Relaxed structures: R-3 ScCl3(0001) on Fm-3m BaS(100)

3 cells of ScCl3(0001) on 5 of BaS(100), with [1-210] along [001]; the film is strained by +0.6% and −3.2% in the plane and +1.1% along its normal. The learned potential PET-MAD placed the film on the substrate, for up to three pairs of terminations. DFT then relaxed up to 6 Å on each side of the interface, with the rest of the substrate held and the rest of the film rigid, and the same atoms of each slab alone.

The interface (30 Ba, 72 Cl, 30 S and 24 Sc atoms), relaxed in r2SCAN+rVV10:
156
Lattice="4.517 4.517 0 -13.551 9.034 0 0 0 53.76" pbc="T T F"
S 0.002 0.002 7.005
Ba -2.255 2.259 6.999
S -4.515 4.519 7.005
S 0.002 4.519 7.005
Ba -6.772 6.776 6.999
Ba -2.255 6.776 6.999
S -9.032 9.036 7.005
S -4.515 9.036 7.005
Ba -11.289 11.293 6.999
Ba -6.772 11.293 6.999
Ba 0.004 0.004 10.139
S -2.257 2.264 10.131
S 2.26 2.264 10.131
Ba -4.513 4.521 10.139
Ba 0.004 4.521 10.139
S -6.774 6.781 10.131
S -2.257 6.781 10.131
Ba -9.03 9.038 10.139
Ba -4.513 9.038 10.139
S -6.774 11.298 10.131
S 0 0 13.347
Ba -2.259 2.259 13.347
Ba 2.259 2.259 13.347
S -4.517 4.517 13.347
S 0 4.517 13.347
Ba -6.776 6.776 13.347
Ba -2.259 6.776 13.347
S -9.034 9.034 13.347
S -4.517 9.034 13.347
Ba -6.776 11.293 13.347
Ba 0 0 16.541
S -2.259 2.259 16.541
S 2.259 2.259 16.541
Ba -4.517 4.517 16.541
Ba 0 4.517 16.541
S -6.776 6.776 16.541
S -2.259 6.776 16.541
Ba -9.034 9.034 16.541
Ba -4.517 9.034 16.541
S -6.776 11.293 16.541
Ba -2.257 2.26 19.744
Ba 2.26 2.259 19.745
Ba -6.773 6.775 19.744
Ba -2.257 6.776 19.745
Ba -6.773 11.293 19.745
S -4.515 4.517 19.767
S 0.002 4.517 19.765
S -13.548 9.034 19.763
S -9.033 9.035 19.763
S -4.516 9.035 19.766
Ba 0.001 0.002 22.91
S -2.261 2.258 22.868
S 2.262 2.26 22.879
Ba -4.518 4.514 22.916
Ba 0.006 4.519 22.914
S -6.774 6.771 22.869
S -2.25 6.782 22.87
Ba -9.03 9.032 22.91
Ba -4.513 9.038 22.915
S -6.772 11.293 22.879
Cl 2.736 4.23 26.089
Cl 0.116 6.503 26.117
Cl -9.303 7.234 26.09
Cl -2.511 9.13 26.119
Cl -11.954 9.461 26.119
Cl -8.587 10.61 26.12
Cl -0.946 3.133 26.17
Cl -3.304 5.713 26.172
Cl -5.879 8.071 26.171
Sc -2.391 1.636 27.544
Sc -7.378 6.625 27.542
Sc -1.358 5.117 27.589
Sc -3.897 7.657 27.594
Sc -9.974 9.118 27.57
Sc -8.93 12.592 27.567
Cl -0.479 0.985 28.985
Cl -2.772 3.614 28.98
Cl 0.651 4.747 28.979
Cl -5.404 6.245 28.984
Cl -1.958 7.053 29.012
Cl -11.446 7.679 28.968
Cl -8.028 8.535 28.985
Cl -4.267 9.671 28.978
Cl -10.372 11.125 28.963
Cl -0.839 3.011 32.024
Cl 2.542 4.162 32.033
Cl -3.481 5.667 32.033
Cl 0.247 6.77 32.024
Cl -9.504 7.173 32.033
Cl -5.776 8.275 32.024
Cl -2.345 9.034 32.024
Cl -11.798 9.781 32.024
Cl -8.368 10.54 32.024
Sc -2.344 1.63 33.457
Sc 1.142 2.667 33.46
Sc -4.881 4.173 33.46
Sc -3.85 7.652 33.457
Sc -9.872 9.158 33.457
Sc -6.387 10.195 33.46
Cl -0.362 1.286 34.893
Cl -2.954 3.55 34.893
Cl 0.774 4.651 34.884
Cl -5.249 6.157 34.884
Cl -1.868 7.309 34.893
Cl -11.272 7.662 34.884
Cl -7.891 8.814 34.893
Cl -4.459 9.573 34.893
Cl -10.482 11.079 34.893
Cl -0.757 3.256 37.955
Cl 2.674 4.015 37.956
Cl -6.779 4.762 37.955
Cl -3.349 5.521 37.956
Cl 0.032 6.671 37.964
Cl -9.372 7.026 37.956
Cl -5.991 8.177 37.964
Cl -12.013 9.682 37.964
Cl -8.285 10.785 37.955
Sc 1.169 2.633 39.389
Sc -4.854 4.139 39.389
Sc -1.368 5.176 39.392
Sc -7.39 6.682 39.392
Sc -6.359 10.162 39.389
Sc -8.896 12.705 39.392
Cl -0.23 1.138 40.815
Cl -2.872 3.795 40.825
Cl 0.559 4.554 40.825
Cl -5.463 6.06 40.825
Cl -1.736 7.16 40.815
Cl -7.759 8.666 40.815
Cl -4.378 9.818 40.825
Cl -10.4 11.324 40.825
Cl -6.969 12.082 40.825
Cl -0.939 3.185 43.888
Cl 2.792 4.297 43.87
Cl -6.962 4.69 43.888
Cl -3.23 5.803 43.87
Cl 0.18 6.588 43.885
Cl -9.253 7.309 43.87
Cl -5.843 8.093 43.885
Cl -11.866 9.599 43.885
Cl -8.467 10.713 43.888
Sc -2.349 1.702 45.305
Sc -1.309 5.18 45.303
Sc -7.332 6.685 45.303
Sc -3.854 7.725 45.305
Sc -9.877 9.23 45.305
Sc -8.837 12.708 45.303
Cl -0.431 1.073 46.745
Cl -2.71 3.691 46.725
Cl 0.68 4.816 46.728
Cl -5.343 6.322 46.728
Cl -1.937 7.095 46.745
Cl -11.366 7.828 46.728
Cl -7.959 8.601 46.745
Cl -4.216 9.714 46.725
Cl -10.238 11.22 46.725

The strained slab of R-3 ScCl3(0001) alone (72 Cl and 24 Sc atoms), relaxed in r2SCAN+rVV10:
96
Lattice="4.517 4.517 0 -13.551 9.034 0 0 0 34.56" pbc="T T F"
Cl -0.996 3.122 6.975
Cl 2.746 4.241 6.955
Cl -3.278 5.744 6.958
Cl 0.127 6.514 6.975
Cl -9.299 7.248 6.959
Cl -5.896 8.02 6.979
Cl -2.502 9.142 6.979
Cl -11.917 9.526 6.972
Cl -8.526 10.648 6.976
Sc -2.4 1.638 8.4
Sc -1.359 5.115 8.396
Sc -7.384 6.618 8.399
Sc -3.906 7.658 8.404
Sc -9.929 9.166 8.4
Sc -8.889 12.643 8.395
Cl -0.478 1.009 9.835
Cl -2.766 3.628 9.814
Cl 0.63 4.745 9.817
Cl -5.396 6.251 9.819
Cl -1.983 7.03 9.837
Cl -11.417 7.758 9.815
Cl -8.007 8.539 9.833
Cl -4.276 9.65 9.816
Cl -10.298 11.159 9.812
Cl -0.838 3.018 12.883
Cl 2.543 4.169 12.892
Cl -3.48 5.674 12.892
Cl 0.248 6.777 12.883
Cl -9.502 7.18 12.892
Cl -5.774 8.283 12.883
Cl -2.344 9.041 12.883
Cl -11.797 9.788 12.883
Cl -8.366 10.547 12.883
Sc -2.343 1.637 14.316
Sc 1.143 2.674 14.32
Sc -4.879 4.18 14.32
Sc -3.848 7.659 14.316
Sc -9.871 9.165 14.316
Sc -6.385 10.203 14.32
Cl 0.775 4.658 15.743
Cl -5.248 6.164 15.743
Cl -11.27 7.67 15.743
Cl -0.361 1.293 15.752
Cl -2.952 3.557 15.752
Cl -1.867 7.316 15.752
Cl -7.889 8.821 15.752
Cl -4.458 9.58 15.752
Cl -10.481 11.086 15.752
Cl -0.755 3.264 18.815
Cl 2.675 4.022 18.815
Cl -6.778 4.769 18.815
Cl -3.347 5.528 18.815
Cl 0.034 6.678 18.824
Cl -9.37 7.034 18.815
Cl -5.989 8.184 18.824
Cl -12.012 9.689 18.824
Cl -8.284 10.792 18.815
Sc 1.171 2.64 20.248
Sc -4.852 4.146 20.248
Sc -6.358 10.169 20.248
Sc -1.366 5.184 20.251
Sc -7.389 6.689 20.251
Sc -8.894 12.712 20.251
Cl -0.229 1.145 21.675
Cl -2.87 3.802 21.684
Cl 0.561 4.561 21.684
Cl -5.462 6.067 21.684
Cl -1.734 7.168 21.675
Cl -7.757 8.673 21.675
Cl -4.376 9.825 21.684
Cl -10.399 11.331 21.684
Cl -6.967 12.089 21.684
Cl -0.938 3.192 24.748
Cl 2.794 4.304 24.73
Cl -6.96 4.697 24.748
Cl -3.229 5.81 24.73
Cl 0.181 6.595 24.744
Cl -9.252 7.316 24.73
Cl -5.841 8.101 24.744
Cl -11.864 9.606 24.744
Cl -8.466 10.72 24.748
Sc -2.347 1.709 26.164
Sc -1.308 5.187 26.163
Sc -7.33 6.692 26.163
Sc -3.853 7.732 26.164
Sc -9.875 9.237 26.164
Sc -8.836 12.715 26.163
Cl -0.43 1.08 27.605
Cl -2.709 3.698 27.584
Cl 0.681 4.824 27.587
Cl -5.342 6.329 27.587
Cl -1.935 7.102 27.605
Cl -11.364 7.835 27.587
Cl -7.958 8.608 27.605
Cl -4.214 9.721 27.584
Cl -10.237 11.227 27.584
